Relaxed structures: TaNb2AlB8

In TaNb2AlB8, one B atom in 32 (site 2 of 2) was replaced by C or S. All runs used one cell of 48 atoms, in which the atoms and the lattice relaxed.

TaNb2AlB8 (P6/mmm), relaxed in r2SCAN+SOC:
{"group": "P6/mmm", "cell": {"a": 3.052, "c": 13.47}, "sites": [["Al", "1b", 0, 0, 0.5], ["B", "4h", "1/3", "2/3", 0.1234], ["B", "4h", "1/3", "2/3", 0.3803], ["Nb", "2e", 0, 0, 0.2449], ["Ta", "1a", 0, 0, 0]]}

TaNb2AlB8 (P6/mmm), relaxed in HSE03:
{"group": "P6/mmm", "cell": {"a": 3.049, "c": 13.412}, "sites": [["Al", "1b", 0, 0, 0.5], ["B", "4h", "1/3", "2/3", 0.1237], ["B", "4h", "1/3", "2/3", 0.3794], ["Nb", "2e", 0, 0, 0.2447], ["Ta", "1a", 0, 0, 0]]}

C substituting for B (site 2 of 2) in TaNb2AlB8 (P6/mmm), 1 in 32, relaxed in r2SCAN:
{"group": "P3m1", "cell": {"a": 6.072, "c": 13.6}, "sites": [["Al", "1b", "1/3", "2/3", 0.5014], ["Al", "3d", 0.3418, 0.1709, 0.5038], ["B", "1a", 0, 0, 0.123], ["B", "1a", 0, 0, 0.6179], ["B", "1a", 0, 0, 0.8762], ["B", "1c", "2/3", "1/3", 0.1229], ["B", "1c", "2/3", "1/3", 0.38], ["B", "1c", "2/3", "1/3", 0.6205], ["B", "1c", "2/3", "1/3", 0.876], ["B", "3d", 0.0002, 0.5001, 0.1231], ["B", "3d", 0.0007, 0.5004, 0.6204], ["B", "3d", 0.1622, 0.3245, 0.3805], ["B", "3d", 0.1665, 0.3331, 0.6191], ["B", "3d", 0.1666, 0.3333, 0.8763], ["B", "3d", 0.1667, 0.3335, 0.1227], ["B", "3d", 0.5001, 0.0002, 0.8762], ["B", "3d", 0.501, 0.002, 0.3809], ["C", "1a", 0, 0, 0.3817], ["Nb", "1b", "1/3", "2/3", 0.2446], ["Nb", "1b", "1/3", "2/3", 0.7547], ["Nb", "3d", 0.3326, 0.1663, 0.754], ["Nb", "3d", 0.3353, 0.1676, 0.2439], ["Ta", "1b", "1/3", "2/3", 0.9996], ["Ta", "3d", 0.3334, 0.1667, 0.9997]]}

C substituting for B (site 2 of 2) in TaNb2AlB8 (P6/mmm), 1 in 32, relaxed in PBEsol:
{"group": "P3m1", "cell": {"a": 6.069, "c": 13.473}, "sites": [["Al", "1b", "1/3", "2/3", 0.5014], ["Al", "3d", 0.3409, 0.1705, 0.5037], ["B", "1a", 0, 0, 0.1227], ["B", "1a", 0, 0, 0.6194], ["B", "1a", 0, 0, 0.8762], ["B", "1c", "2/3", "1/3", 0.1231], ["B", "1c", "2/3", "1/3", 0.3782], ["B", "1c", "2/3", "1/3", 0.6218], ["B", "1c", "2/3", "1/3", 0.8759], ["B", "3d", 0.0002, 0.5001, 0.1232], ["B", "3d", 0.0007, 0.5004, 0.6219], ["B", "3d", 0.1619, 0.3238, 0.379], ["B", "3d", 0.1666, 0.3333, 0.8763], ["B", "3d", 0.1667, 0.3333, 0.6209], ["B", "3d", 0.1667, 0.3335, 0.1228], ["B", "3d", 0.5001, 0.0002, 0.8762], ["B", "3d", 0.5009, 0.0017, 0.3794], ["C", "1a", 0, 0, 0.3793], ["Nb", "1b", "1/3", "2/3", 0.2444], ["Nb", "1b", "1/3", "2/3", 0.7552], ["Nb", "3d", 0.3326, 0.1663, 0.7544], ["Nb", "3d", 0.3344, 0.1672, 0.2435], ["Ta", "1b", "1/3", "2/3", 0.9996], ["Ta", "3d", 0.3335, 0.1667, 0.9997]]}

C substituting for B (site 2 of 2) in TaNb2AlB8 (P6/mmm), 1 in 32, relaxed in r2SCAN+SOC:
{"group": "P3m1", "cell": {"a": 6.071, "c": 13.6}, "sites": [["Al", "1b", "1/3", "2/3", 0.5014], ["Al", "3d", 0.3418, 0.1709, 0.5038], ["B", "1a", 0, 0, 0.1229], ["B", "1a", 0, 0, 0.6179], ["B", "1a", 0, 0, 0.8762], ["B", "1c", "2/3", "1/3", 0.1228], ["B", "1c", "2/3", "1/3", 0.38], ["B", "1c", "2/3", "1/3", 0.6205], ["B", "1c", "2/3", "1/3", 0.876], ["B", "3d", 0.0002, 0.5001, 0.1231], ["B", "3d", 0.0007, 0.5004, 0.6204], ["B", "3d", 0.1623, 0.3245, 0.3804], ["B", "3d", 0.1666, 0.3331, 0.6191], ["B", "3d", 0.1666, 0.3333, 0.8764], ["B", "3d", 0.1667, 0.3335, 0.1227], ["B", "3d", 0.5001, 0.0002, 0.8762], ["B", "3d", 0.501, 0.002, 0.381], ["C", "1a", 0, 0, 0.3818], ["Nb", "1b", "1/3", "2/3", 0.2446], ["Nb", "1b", "1/3", "2/3", 0.7547], ["Nb", "3d", 0.3326, 0.1663, 0.7539], ["Nb", "3d", 0.3353, 0.1676, 0.2439], ["Ta", "1b", "1/3", "2/3", 0.9996], ["Ta", "3d", 0.3334, 0.1667, 0.9997]]}

C substituting for B (site 2 of 2) in TaNb2AlB8 (P6/mmm), 1 in 32, relaxed in HSE03:
{"group": "P3m1", "cell": {"a": 6.061, "c": 13.548}, "sites": [["Al", "1b", "1/3", "2/3", 0.5015], ["Al", "3d", 0.3412, 0.1706, 0.5039], ["B", "1a", 0, 0, 0.1231], ["B", "1a", 0, 0, 0.6188], ["B", "1a", 0, 0, 0.8759], ["B", "1c", "2/3", "1/3", 0.1232], ["B", "1c", "2/3", "1/3", 0.3789], ["B", "1c", "2/3", "1/3", 0.6212], ["B", "1c", "2/3", "1/3", 0.8756], ["B", "3d", 0.0002, 0.5001, 0.1234], ["B", "3d", 0.0007, 0.5003, 0.6212], ["B", "3d", 0.162, 0.324, 0.3796], ["B", "3d", 0.1666, 0.3332, 0.6201], ["B", "3d", 0.1666, 0.3333, 0.876], ["B", "3d", 0.1668, 0.3335, 0.123], ["B", "3d", 0.5001, 0.0002, 0.8759], ["B", "3d", 0.501, 0.002, 0.3801], ["C", "1a", 0, 0, 0.3804], ["Nb", "1b", "1/3", "2/3", 0.2447], ["Nb", "1b", "1/3", "2/3", 0.7548], ["Nb", "3d", 0.3326, 0.1663, 0.7539], ["Nb", "3d", 0.3347, 0.1674, 0.244], ["Ta", "1b", "1/3", "2/3", 0.9996], ["Ta", "3d", 0.3334, 0.1667, 0.9997]]}

C substituting for B (site 2 of 2) in TaNb2AlB8 (P6/mmm), 1 in 32, relaxed in HSE06:
{"group": "P3m1", "cell": {"a": 6.058, "c": 13.543}, "sites": [["Al", "1b", "1/3", "2/3", 0.5015], ["Al", "3d", 0.3412, 0.1706, 0.5038], ["B", "1a", 0, 0, 0.1231], ["B", "1a", 0, 0, 0.6187], ["B", "1a", 0, 0, 0.8758], ["B", "1c", "2/3", "1/3", 0.1232], ["B", "1c", "2/3", "1/3", 0.379], ["B", "1c", "2/3", "1/3", 0.6211], ["B", "1c", "2/3", "1/3", 0.8756], ["B", "3d", 0.0002, 0.5001, 0.1235], ["B", "3d", 0.0007, 0.5003, 0.6211], ["B", "3d", 0.162, 0.3241, 0.3796], ["B", "3d", 0.1666, 0.3332, 0.62], ["B", "3d", 0.1666, 0.3333, 0.876], ["B", "3d", 0.1668, 0.3335, 0.123], ["B", "3d", 0.5001, 0.0002, 0.8759], ["B", "3d", 0.501, 0.002, 0.3802], ["C", "1a", 0, 0, 0.3805], ["Nb", "1b", "1/3", "2/3", 0.2447], ["Nb", "1b", "1/3", "2/3", 0.7547], ["Nb", "3d", 0.3327, 0.1663, 0.7539], ["Nb", "3d", 0.3347, 0.1674, 0.244], ["Ta", "1b", "1/3", "2/3", 0.9996], ["Ta", "3d", 0.3334, 0.1667, 0.9997]]}

S substituting for B (site 2 of 2) in TaNb2AlB8 (P6/mmm), 1 in 32, relaxed in r2SCAN:
{"group": "P3m1", "cell": {"a": 6.139, "c": 13.851}, "sites": [["Al", "1b", "1/3", "2/3", 0.4824], ["Al", "3d", 0.3561, 0.178, 0.5232], ["B", "1a", 0, 0, 0.1194], ["B", "1a", 0, 0, 0.635], ["B", "1a", 0, 0, 0.8799], ["B", "1c", "2/3", "1/3", 0.12], ["B", "1c", "2/3", "1/3", 0.3738], ["B", "1c", "2/3", "1/3", 0.6341], ["B", "1c", "2/3", "1/3", 0.8793], ["B", "3d", 0.0001, 0.5001, 0.8783], ["B", "3d", 0.0004, 0.5002, 0.1169], ["B", "3d", 0.0033, 0.5017, 0.6301], ["B", "3d", 0.1663, 0.3326, 0.1168], ["B", "3d", 0.1665, 0.3331, 0.6253], ["B", "3d", 0.1668, 0.3335, 0.8782], ["B", "3d", 0.176, 0.3519, 0.359], ["B", "3d", 0.5006, 0.0011, 0.3698], ["Nb", "1b", "1/3", "2/3", 0.2294], ["Nb", "1b", "1/3", "2/3", 0.7576], ["Nb", "3d", 0.332, 0.166, 0.7619], ["Nb", "3d", 0.3377, 0.1688, 0.2351], ["S", "1a", 0, 0, 0.4127], ["Ta", "1b", "1/3", "2/3", 0.9975], ["Ta", "3d", 0.3345, 0.1673, 0.9984]]}

S substituting for B (site 2 of 2) in TaNb2AlB8 (P6/mmm), 1 in 32, relaxed in PBEsol:
{"group": "P3m1", "cell": {"a": 6.127, "c": 13.732}, "sites": [["Al", "1b", "1/3", "2/3", 0.4861], ["Al", "3d", 0.3565, 0.1782, 0.5214], ["B", "1a", 0, 0, 0.1197], ["B", "1a", 0, 0, 0.6347], ["B", "1a", 0, 0, 0.8795], ["B", "1c", "2/3", "1/3", 0.1203], ["B", "1c", "2/3", "1/3", 0.373], ["B", "1c", "2/3", "1/3", 0.6346], ["B", "1c", "2/3", "1/3", 0.8788], ["B", "3d", 0, 0.5, 0.878], ["B", "3d", 0.0004, 0.5002, 0.1173], ["B", "3d", 0.0029, 0.5014, 0.631], ["B", "3d", 0.1663, 0.3326, 0.1173], ["B", "3d", 0.1667, 0.3333, 0.6262], ["B", "3d", 0.1667, 0.3334, 0.8779], ["B", "3d", 0.1757, 0.3513, 0.359], ["B", "3d", 0.5008, 0.0015, 0.3693], ["Nb", "1b", "1/3", "2/3", 0.2305], ["Nb", "1b", "1/3", "2/3", 0.7579], ["Nb", "3d", 0.3321, 0.166, 0.7612], ["Nb", "3d", 0.3372, 0.1686, 0.2357], ["S", "1a", 0, 0, 0.4098], ["Ta", "1b", "1/3", "2/3", 0.9975], ["Ta", "3d", 0.3345, 0.1672, 0.9983]]}

S substituting for B (site 2 of 2) in TaNb2AlB8 (P6/mmm), 1 in 32, relaxed in r2SCAN+SOC:
{"group": "P3m1", "cell": {"a": 6.138, "c": 13.857}, "sites": [["Al", "1b", "1/3", "2/3", 0.4817], ["Al", "3d", 0.3559, 0.178, 0.5234], ["B", "1a", 0, 0, 0.1194], ["B", "1a", 0, 0, 0.6353], ["B", "1a", 0, 0, 0.88], ["B", "1c", "2/3", "1/3", 0.12], ["B", "1c", "2/3", "1/3", 0.3737], ["B", "1c", "2/3", "1/3", 0.6343], ["B", "1c", "2/3", "1/3", 0.8794], ["B", "3d", 0.0001, 0.5001, 0.8784], ["B", "3d", 0.0004, 0.5002, 0.1168], ["B", "3d", 0.0033, 0.5016, 0.6302], ["B", "3d", 0.1663, 0.3326, 0.1168], ["B", "3d", 0.1665, 0.3331, 0.6255], ["B", "3d", 0.1668, 0.3335, 0.8783], ["B", "3d", 0.1758, 0.3516, 0.3587], ["B", "3d", 0.5006, 0.0011, 0.3695], ["Nb", "1b", "1/3", "2/3", 0.2293], ["Nb", "1b", "1/3", "2/3", 0.7575], ["Nb", "3d", 0.3321, 0.166, 0.762], ["Nb", "3d", 0.3377, 0.1689, 0.2351], ["S", "1a", 0, 0, 0.4131], ["Ta", "1b", "1/3", "2/3", 0.9975], ["Ta", "3d", 0.3345, 0.1673, 0.9984]]}

S substituting for B (site 2 of 2) in TaNb2AlB8 (P6/mmm), 1 in 32, relaxed in HSE03:
{"group": "P3m1", "cell": {"a": 6.127, "c": 13.813}, "sites": [["Al", "1b", "1/3", "2/3", 0.4829], ["Al", "3d", 0.3541, 0.177, 0.5235], ["B", "1a", 0, 0, 0.1196], ["B", "1a", 0, 0, 0.6356], ["B", "1a", 0, 0, 0.8797], ["B", "1c", "2/3", "1/3", 0.1204], ["B", "1c", "2/3", "1/3", 0.3724], ["B", "1c", "2/3", "1/3", 0.6344], ["B", "1c", "2/3", "1/3", 0.8789], ["B", "3d", 0, 0.5, 0.8781], ["B", "3d", 0.0005, 0.5003, 0.1171], ["B", "3d", 0.0031, 0.5015, 0.6313], ["B", "3d", 0.1664, 0.3327, 0.117], ["B", "3d", 0.1667, 0.3334, 0.8779], ["B", "3d", 0.1667, 0.3335, 0.6264], ["B", "3d", 0.1754, 0.3509, 0.3585], ["B", "3d", 0.5008, 0.0015, 0.3687], ["Nb", "1b", "1/3", "2/3", 0.2295], ["Nb", "1b", "1/3", "2/3", 0.7584], ["Nb", "3d", 0.3323, 0.1661, 0.7619], ["Nb", "3d", 0.3375, 0.1688, 0.2348], ["S", "1a", 0, 0, 0.4098], ["Ta", "1b", "1/3", "2/3", 0.9975], ["Ta", "3d", 0.3347, 0.1673, 0.9984]]}

S substituting for B (site 2 of 2) in TaNb2AlB8 (P6/mmm), 1 in 32, relaxed in HSE06:
{"group": "P3m1", "cell": {"a": 6.124, "c": 13.799}, "sites": [["Al", "1b", "1/3", "2/3", 0.4835], ["Al", "3d", 0.354, 0.177, 0.5235], ["B", "1a", 0, 0, 0.1196], ["B", "1a", 0, 0, 0.6354], ["B", "1a", 0, 0, 0.8796], ["B", "1c", "2/3", "1/3", 0.1204], ["B", "1c", "2/3", "1/3", 0.3724], ["B", "1c", "2/3", "1/3", 0.6341], ["B", "1c", "2/3", "1/3", 0.8789], ["B", "3d", 0, 0.5, 0.8781], ["B", "3d", 0.0005, 0.5003, 0.1171], ["B", "3d", 0.0031, 0.5016, 0.6313], ["B", "3d", 0.1664, 0.3327, 0.117], ["B", "3d", 0.1667, 0.3333, 0.8779], ["B", "3d", 0.1668, 0.3335, 0.6262], ["B", "3d", 0.1755, 0.3509, 0.3587], ["B", "3d", 0.5008, 0.0016, 0.369], ["Nb", "1b", "1/3", "2/3", 0.2295], ["Nb", "1b", "1/3", "2/3", 0.7587], ["Nb", "3d", 0.3323, 0.1662, 0.7619], ["Nb", "3d", 0.3374, 0.1687, 0.2348], ["S", "1a", 0, 0, 0.4092], ["Ta", "1b", "1/3", "2/3", 0.9975], ["Ta", "3d", 0.3347, 0.1674, 0.9984]]}
